Relaxed structures from a DFT study of C on As's site at the Ga core of the 90° Shockley partial in GaAs (F-43m)

They can include metastable forms and reference structures, such as a clean host or a free molecule. Learned potentials proposed many of the starting structures, and made any amorphous part.

The defect in the dipole's cell (As287CGa288, charge +1), relaxed in r2SCAN:
576
Lattice="19.6274 -19.6999 0.0151 21.968 19.6999 -0.0305 0 0 16.0337" pbc="T T T"
As 20.428 -16.822 0.02
Ga 22.715 -15.993 0.023
As 15.68 -13.537 0.014
As 22.626 -13.533 0.015
Ga 18.001 -12.715 0.016
Ga 24.908 -12.657 0.005
As 10.982 -10.25 0.024
As 17.972 -10.255 0.008
As 24.873 -10.219 0.001
Ga 20.291 -9.436 0.006
As 20.329 -6.977 0
Ga 22.646 -6.152 -0.002
Ga 29.507 -6.198 0.015
Ga 8.677 -6.024 0.018
As 29.565 -3.74 0.008
As 8.702 -3.515 0.023
Ga 3.829 -2.843 0.027
Ga 1.11 0.425 0.036
As 35.444 2.825 0.006
C 7.529 3.067 0.008
Ga 23.457 3.719 -0.013
Ga 37.759 3.706 -0.007
As 16.65 6.118 -0.008
As 30.596 6.111 0.031
As 23.577 6.177 -0.007
Ga 18.957 6.954 -0.01
Ga 25.912 7 0
Ga 32.936 6.958 0.002
As 12.106 9.366 -0.013
As 19.004 9.409 -0.003
As 25.966 9.47 -0.002
Ga 14.404 10.176 0.021
Ga 21.307 10.254 -0.009
Ga 28.298 10.311 0.012
As 21.286 12.713 -0.01
As 28.31 12.797 -0.003
Ga 16.682 13.449 -0.011
Ga 23.592 13.55 -0.01
As 23.492 16.006 -0.017
Ga 18.852 16.792 -0.018
As 3.462 -0.399 0.103
Ga 7.474 1.104 0.106
Ga 30.58 3.623 0.084
As 14.397 12.621 0.065
Ga 31.876 -3.017 0.214
As 32.432 -0.627 0.726
As 34.726 -0.62 1.744
Ga 6.617 3.742 1.699
Ga 10.947 0.644 1.804
As 12.297 -3.648 1.934
As 28.789 -0.471 1.943
As 14.999 -0.41 1.935
Ga 24.318 0.432 1.924
As 10.751 3.028 1.927
Ga 8.674 7.039 1.942
As 16.984 -16.82 2.017
Ga 19.288 -15.984 2.024
As 19.171 -13.534 2.016
As 26.043 -13.519 1.976
Ga 14.473 -12.754 2.021
Ga 21.476 -12.712 2.01
As 14.471 -10.274 2.014
As 21.44 -10.258 2.008
As 28.299 -10.238 1.99
Ga 30.611 -9.51 1.996
Ga 9.816 -9.387 2.031
Ga 16.806 -9.446 2.015
Ga 23.741 -9.429 2.011
As 30.608 -7.083 2.003
As 16.851 -6.977 2.014
As 23.772 -6.977 2.003
As 9.839 -6.889 2.025
Ga 19.186 -6.159 2.006
Ga 26.075 -6.167 1.998
Ga 12.202 -6.116 1.973
As 19.311 -3.699 2.005
As 26.169 -3.711 1.992
As 5.095 -3.609 2.019
Ga 35.11 -3.04 2.007
Ga 14.688 -2.857 1.981
Ga 21.647 -2.862 1.992
Ga 28.473 -2.929 2.008
Ga 7.428 -2.691 2.004
As 21.961 -0.412 1.972
Ga 17.36 0.403 1.96
Ga 39.275 0.429 1.977
As 17.651 2.85 1.981
As 4.311 2.924 1.977
As 24.62 2.88 1.979
Ga 34.153 3.573 2.011
Ga 13.107 3.734 1.95
Ga 19.976 3.691 1.982
Ga 26.997 3.678 1.992
As 20.103 6.146 1.992
As 27.079 6.149 1.997
As 34.098 6.074 1.998
As 13.215 6.168 1.986
Ga 15.527 6.942 1.995
Ga 22.419 6.992 1.994
Ga 29.429 6.952 2.039
As 15.559 9.384 2.016
As 29.462 9.443 2.015
As 22.473 9.453 1.996
Ga 17.852 10.219 2
Ga 24.793 10.293 1.998
As 17.829 12.671 2.003
As 24.79 12.76 1.993
Ga 20.116 13.516 1.994
Ga 27.115 13.616 1.999
As 20.012 15.971 1.984
Ga 22.294 16.816 1.984
As 21.964 19.271 1.994
Ga 32.893 -6.308 2.11
Ga 4.664 0.484 2.075
As 31.703 2.775 2.137
As 32.859 -3.876 2.237
As 7.161 -0.199 2.17
Ga 31.033 0.399 2.451
As 11.688 -0.42 3.837
Ga 11.145 -2.834 3.947
As 38.081 -0.434 3.92
Ga 27.642 0.41 3.897
Ga 35.696 0.413 3.882
As 7.501 3.058 3.937
As 20.472 -16.817 4.01
Ga 22.771 -15.982 4.008
As 15.678 -13.55 4.02
As 22.619 -13.539 4.017
Ga 18.002 -12.725 4.018
Ga 24.913 -12.738 4.003
As 10.98 -10.26 4.03
As 17.976 -10.267 4.014
As 24.869 -10.286 4.003
Ga 27.154 -9.47 4
Ga 13.313 -9.414 4.017
Ga 20.294 -9.445 4.012
As 20.334 -6.987 4.005
As 27.159 -7.037 4.003
As 13.342 -6.931 4.008
Ga 29.47 -6.335 4.007
Ga 22.646 -6.154 4.004
Ga 15.693 -6.127 4.014
Ga 8.667 -5.996 4.028
As 29.465 -3.919 3.996
As 36.243 -3.773 4.03
As 15.795 -3.657 4.023
As 22.764 -3.698 3.994
As 8.673 -3.474 4.029
Ga 3.819 -2.859 4.013
Ga 18.166 -2.858 4.004
Ga 25.077 -2.871 3.991
As 3.477 -0.405 4.021
As 18.436 -0.408 4.006
As 25.341 -0.417 3.962
Ga 1.145 0.43 3.991
Ga 14.011 0.423 4.002
Ga 20.813 0.42 3.981
As 28.137 2.835 4.02
As 14.215 2.874 3.952
As 21.115 2.869 3.983
As 35.415 2.856 3.999
Ga 16.533 3.681 3.981
Ga 23.458 3.705 3.982
Ga 37.757 3.693 3.984
Ga 9.764 3.87 4.022
As 16.653 6.131 4
As 23.577 6.167 3.992
As 9.81 6.283 3.961
Ga 32.936 6.944 4.011
Ga 12.115 7.005 3.997
Ga 18.96 6.957 3.996
Ga 25.912 6.993 3.997
As 12.126 9.434 4
As 19.004 9.409 4
As 25.964 9.464 3.999
Ga 14.433 10.185 4.031
Ga 21.304 10.253 3.999
Ga 28.296 10.307 4.01
As 21.281 12.71 3.996
As 28.306 12.795 4.002
Ga 16.691 13.475 4.015
Ga 23.586 13.543 3.993
As 23.484 15.999 3.984
Ga 18.858 16.814 3.981
Ga 30.563 3.615 4.132
As 30.589 6.103 4.072
As 14.425 12.615 4.073
Ga 31.674 -3.045 4.241
Ga 8.049 0.711 4.361
As 31.155 -0.638 4.768
Ga 10.248 0.637 5.472
As 28.849 -0.62 5.755
As 34.782 -0.483 5.93
Ga 39.265 0.417 5.93
As 10.907 2.958 5.948
As 16.976 -16.829 6.016
Ga 19.293 -16.001 6.018
As 19.167 -13.548 6.023
As 26.032 -13.491 6.041
Ga 14.512 -12.716 6.026
Ga 21.472 -12.725 6.025
As 14.492 -10.25 6.016
As 21.437 -10.271 6.017
As 28.3 -10.237 6.011
Ga 23.74 -9.454 6.009
Ga 30.609 -9.486 6.025
Ga 9.812 -9.391 6.031
Ga 16.822 -9.435 6.015
As 30.608 -7.056 6.033
As 16.865 -6.974 6.004
As 23.763 -7.001 6.007
As 9.823 -6.895 6.032
Ga 19.196 -6.156 6.005
Ga 26.063 -6.198 6.008
Ga 12.177 -6.075 6.019
As 26.131 -3.752 6.003
As 5.005 -3.689 6.023
As 19.323 -3.699 5.993
As 12.229 -3.587 6.026
Ga 28.431 -3.026 5.98
Ga 21.655 -2.863 5.997
Ga 35.087 -2.947 6.018
Ga 7.304 -2.793 6.035
Ga 14.639 -2.796 6.037
As 21.952 -0.412 5.979
Ga 17.297 0.416 6.035
Ga 24.28 0.443 5.975
As 4.217 2.886 6.031
As 17.656 2.861 5.989
As 24.595 2.888 5.996
Ga 13.197 3.734 5.987
Ga 19.981 3.688 5.987
Ga 26.958 3.703 5.994
Ga 34.235 3.689 6.042
Ga 6.469 3.774 6.019
As 20.104 6.146 5.999
As 13.242 6.174 5.989
As 27.064 6.164 6.009
As 34.152 6.153 6.015
Ga 8.688 7.032 5.988
Ga 15.542 6.961 6.013
Ga 22.418 6.978 5.997
Ga 29.41 6.976 6.048
As 15.572 9.401 6.033
As 22.463 9.437 6.002
As 29.45 9.455 6.023
Ga 17.867 10.221 6.007
Ga 24.779 10.262 6.004
As 17.846 12.667 6.007
As 24.754 12.722 6
Ga 20.125 13.531 5.999
Ga 27.069 13.555 6.003
As 20.022 15.99 5.988
Ga 22.306 16.831 5.989
As 21.998 19.29 5.969
Ga 32.903 -6.294 6.088
As 6.74 -0.384 6.125
As 14.898 -0.339 6.144
Ga 4.462 0.43 6.082
As 32.874 -3.859 6.17
As 31.904 2.825 6.153
Ga 32.553 0.442 6.46
As 10.156 -0.398 7.716
Ga 10.817 -2.786 7.931
As 25.493 -0.414 7.918
Ga 27.89 0.423 7.888
Ga 35.94 0.388 7.884
As 20.432 -16.826 8.04
Ga 22.716 -15.988 8.047
As 15.686 -13.544 8.031
As 22.619 -13.535 8.036
Ga 18.009 -12.723 8.031
Ga 24.9 -12.68 8.038
As 17.98 -10.264 8.02
As 10.976 -10.246 8.041
As 24.879 -10.236 8.025
Ga 13.315 -9.428 8.019
Ga 20.298 -9.441 8.021
Ga 27.177 -9.423 8.015
As 13.361 -6.954 7.997
As 20.336 -6.982 8.011
As 27.202 -6.978 8.017
Ga 15.71 -6.15 8.005
Ga 22.652 -6.158 8.012
Ga 29.509 -6.2 8.031
Ga 8.593 -6.112 8.041
As 36.24 -3.795 8.005
As 8.503 -3.653 8.048
As 15.836 -3.692 7.989
As 22.773 -3.695 8.001
As 29.567 -3.741 8.025
Ga 3.815 -2.858 8.043
Ga 18.195 -2.871 7.997
Ga 25.088 -2.858 8
As 18.523 -0.425 7.975
As 38.242 -0.436 7.971
Ga 20.843 0.425 7.974
As 35.453 2.825 8.022
As 7.604 2.893 8.026
As 21.112 2.874 7.999
As 28.171 2.863 7.977
As 14.337 3.002 8.004
Ga 23.448 3.713 8
Ga 37.773 3.7 8.01
Ga 9.842 3.793 7.968
Ga 16.621 3.752 8.004
As 30.593 6.11 8.047
As 9.824 6.223 7.979
As 16.698 6.185 8.015
As 23.567 6.167 8.008
Ga 12.124 6.987 7.995
Ga 18.993 6.992 8.008
Ga 25.899 6.981 8.015
Ga 32.933 6.961 8.018
As 12.13 9.415 8.003
As 19.02 9.438 8.015
As 25.941 9.442 8.015
Ga 14.428 10.205 8.039
Ga 21.318 10.267 8.008
Ga 28.267 10.265 8.029
As 21.285 12.722 8.007
As 28.246 12.731 8.016
Ga 16.695 13.463 8.006
Ga 23.588 13.548 8.007
As 23.481 16.003 8.001
Ga 18.864 16.799 7.999
As 3.453 -0.409 8.122
Ga 1.111 0.419 8.054
Ga 7.875 0.417 8.128
Ga 30.577 3.623 8.1
As 14.41 12.644 8.082
Ga 31.879 -3.018 8.231
Ga 13.859 0.621 8.243
As 32.434 -0.627 8.743
Ga 11.633 0.628 9.332
As 34.73 -0.619 9.759
As 12.252 -3.571 9.875
Ga 24.326 0.434 9.932
As 10.944 2.94 9.941
As 16.995 -16.82 10.041
As 19.174 -13.537 10.038
As 26.041 -13.51 10.029
Ga 14.474 -12.759 10.033
Ga 21.476 -12.715 10.039
As 14.474 -10.28 10.022
As 21.443 -10.261 10.028
As 28.3 -10.246 10.012
Ga 16.81 -9.453 10.022
Ga 30.611 -9.505 10.017
Ga 23.746 -9.439 10.035
As 30.608 -7.079 10.022
As 16.858 -6.987 10.012
As 23.774 -6.983 10.021
As 9.83 -6.883 10.042
Ga 19.19 -6.163 10.013
Ga 26.075 -6.166 10.018
Ga 12.185 -6.057 9.963
As 19.324 -3.702 10.003
As 26.167 -3.709 10.009
Ga 35.113 -3.039 10.024
Ga 21.656 -2.859 9.999
Ga 28.473 -2.93 10.025
Ga 14.694 -2.819 9.971
As 28.784 -0.47 9.958
As 15.217 -0.407 9.998
As 21.976 -0.409 9.969
Ga 17.501 0.413 10.007
Ga 39.284 0.428 10.002
As 4.234 2.88 10.039
As 17.686 2.87 10.014
As 24.618 2.882 9.995
Ga 34.154 3.572 10.025
Ga 6.488 3.748 10.046
Ga 19.995 3.701 10.013
Ga 26.995 3.678 10.009
Ga 13.186 3.824 9.985
As 27.078 6.148 10.015
As 34.097 6.074 10.013
As 13.258 6.24 10.016
As 20.115 6.155 10.013
Ga 8.69 7.025 9.979
Ga 15.563 6.985 10.021
Ga 22.424 6.992 10.015
As 15.579 9.419 10.039
As 22.468 9.45 10.016
As 29.46 9.441 10.034
Ga 17.87 10.241 10.022
Ga 24.784 10.278 10.019
As 17.838 12.688 10.023
As 24.766 12.74 10.016
Ga 20.124 13.526 10.015
Ga 27.084 13.579 10.025
As 20.019 15.98 10.006
Ga 22.301 16.821 10.01
As 21.976 19.277 10.025
Ga 19.303 -15.988 10.054
Ga 9.815 -9.381 10.052
Ga 32.895 -6.305 10.13
As 5.035 -3.659 10.055
Ga 7.351 -2.776 10.1
Ga 4.647 0.44 10.114
Ga 29.428 6.951 10.058
As 31.701 2.775 10.153
As 32.86 -3.873 10.255
As 7.028 -0.326 10.281
Ga 31.03 0.399 10.466
As 11.776 -0.355 11.648
Ga 11.203 -2.745 11.933
As 38.08 -0.433 11.939
Ga 27.639 0.411 11.914
Ga 35.695 0.413 11.899
As 15.677 -13.55 12.035
As 22.618 -13.54 12.047
Ga 18 -12.724 12.037
As 10.982 -10.259 12.046
As 17.974 -10.266 12.028
As 24.868 -10.289 12.037
Ga 27.154 -9.472 12.021
Ga 13.314 -9.412 12.015
Ga 20.292 -9.443 12.028
As 20.332 -6.985 12.019
As 27.158 -7.039 12.021
As 13.348 -6.929 11.982
Ga 29.469 -6.335 12.027
Ga 15.704 -6.146 12.01
Ga 22.644 -6.15 12.017
As 29.462 -3.919 12.014
As 36.243 -3.772 12.049
As 15.825 -3.686 11.989
As 22.763 -3.693 12.008
Ga 18.193 -2.868 12.004
Ga 25.075 -2.866 12.008
As 18.557 -0.424 12.029
As 25.337 -0.412 11.981
Ga 1.144 0.429 12.041
Ga 14.076 0.394 11.975
Ga 20.891 0.421 12.008
As 28.137 2.836 12.037
As 14.228 2.868 11.986
As 21.134 2.874 12.011
As 35.414 2.856 12.014
Ga 16.533 3.681 12.011
Ga 23.469 3.711 12.006
Ga 37.755 3.693 12
Ga 9.81 3.818 11.957
As 16.663 6.133 12.023
As 9.823 6.246 11.976
As 23.585 6.172 12.014
Ga 32.936 6.945 12.027
Ga 12.113 7.018 12.013
Ga 18.966 6.96 12.016
Ga 25.918 6.998 12.017
As 12.123 9.443 12.025
As 19.008 9.413 12.022
As 25.97 9.47 12.019
Ga 21.307 10.255 12.022
Ga 28.302 10.316 12.03
As 21.283 12.711 12.02
As 28.318 12.805 12.022
Ga 16.691 13.477 12.035
Ga 23.586 13.543 12.02
As 23.483 15.998 12.018
Ga 18.858 16.815 12.001
As 20.471 -16.818 12.061
Ga 22.77 -15.985 12.081
Ga 24.914 -12.743 12.057
Ga 8.682 -5.977 12.056
As 8.713 -3.454 12.072
Ga 3.816 -2.859 12.058
As 3.472 -0.407 12.079
As 7.542 3.021 12.133
Ga 30.562 3.616 12.148
As 30.589 6.104 12.091
Ga 14.433 10.189 12.051
As 14.425 12.618 12.094
Ga 31.672 -3.045 12.259
Ga 8.088 0.645 12.361
As 31.151 -0.638 12.784
Ga 10.375 0.659 13.35
As 28.846 -0.619 13.773
As 34.777 -0.484 13.946
As 16.962 -16.828 14.038
Ga 19.274 -15.997 14.045
As 19.161 -13.542 14.045
Ga 14.509 -12.711 14.039
As 21.431 -10.265 14.036
As 28.301 -10.251 14.024
As 14.489 -10.245 14.023
Ga 30.604 -9.49 14.049
Ga 16.821 -9.435 14.03
Ga 23.731 -9.438 14.026
As 16.863 -6.976 14.017
As 23.756 -6.989 14.023
As 9.85 -6.888 14.044
Ga 19.195 -6.159 14.022
Ga 26.06 -6.195 14.024
Ga 12.209 -6.1 14.004
As 19.325 -3.702 14.012
As 26.127 -3.749 14.021
As 12.303 -3.629 13.973
Ga 28.428 -3.024 13.998
Ga 14.699 -2.869 14.009
Ga 21.658 -2.862 14.017
Ga 35.082 -2.949 14.035
As 15.059 -0.427 14.03
As 21.974 -0.413 14.024
Ga 17.407 0.407 14.024
Ga 24.295 0.445 14.009
Ga 39.253 0.417 13.954
As 17.66 2.855 14.012
As 24.605 2.891 14.019
As 10.804 2.982 13.999
Ga 13.115 3.719 13.983
Ga 19.986 3.691 14.014
Ga 26.965 3.707 14.015
As 20.108 6.147 14.02
As 13.226 6.157 14.002
As 27.07 6.171 14.029
As 34.151 6.152 14.03
Ga 15.527 6.946 14.026
Ga 8.679 7.015 14.002
Ga 22.425 6.987 14.019
As 22.474 9.446 14.023
As 29.459 9.465 14.041
Ga 17.859 10.212 14.026
Ga 24.793 10.281 14.024
As 17.841 12.659 14.027
As 24.782 12.746 14.022
Ga 20.12 13.526 14.021
Ga 27.103 13.595 14.024
As 20.015 15.985 14.01
Ga 22.298 16.828 14.015
As 21.982 19.286 13.999
As 26.042 -13.537 14.077
Ga 21.468 -12.721 14.05
Ga 9.82 -9.387 14.051
As 30.605 -7.059 14.055
Ga 32.899 -6.297 14.108
As 5.066 -3.638 14.057
Ga 7.388 -2.734 14.106
Ga 4.491 0.46 14.113
As 4.298 2.912 14.082
Ga 34.231 3.689 14.057
Ga 29.415 6.983 14.068
As 15.563 9.387 14.052
As 32.87 -3.861 14.188
As 6.834 -0.286 14.24
As 31.902 2.825 14.168
Ga 6.616 3.713 14.339
Ga 32.549 0.442 14.476
As 11.345 -0.312 15.657
As 25.499 -0.415 15.948
Ga 27.894 0.423 15.91
Ga 35.93 0.389 15.901
Ga 13.322 -9.432 16.035
Ga 27.176 -9.423 16.023
As 13.368 -6.962 16.011
As 27.201 -6.978 16.03
Ga 15.716 -6.16 16.029
As 36.23 -3.806 16.021
As 15.841 -3.703 16.019
As 22.768 -3.691 16.025
Ga 18.197 -2.882 16.02
Ga 25.086 -2.858 16.021
Ga 11.129 -2.763 15.969
As 18.513 -0.434 16.021
As 38.227 -0.442 15.989
Ga 13.827 0.432 15.95
Ga 20.839 0.422 16.013
As 14.197 2.87 15.991
As 21.119 2.872 16.019
As 28.175 2.863 15.996
Ga 9.446 3.692 15.959
Ga 16.529 3.665 16.013
As 9.768 6.145 15.993
Ga 12.073 6.923 16.004
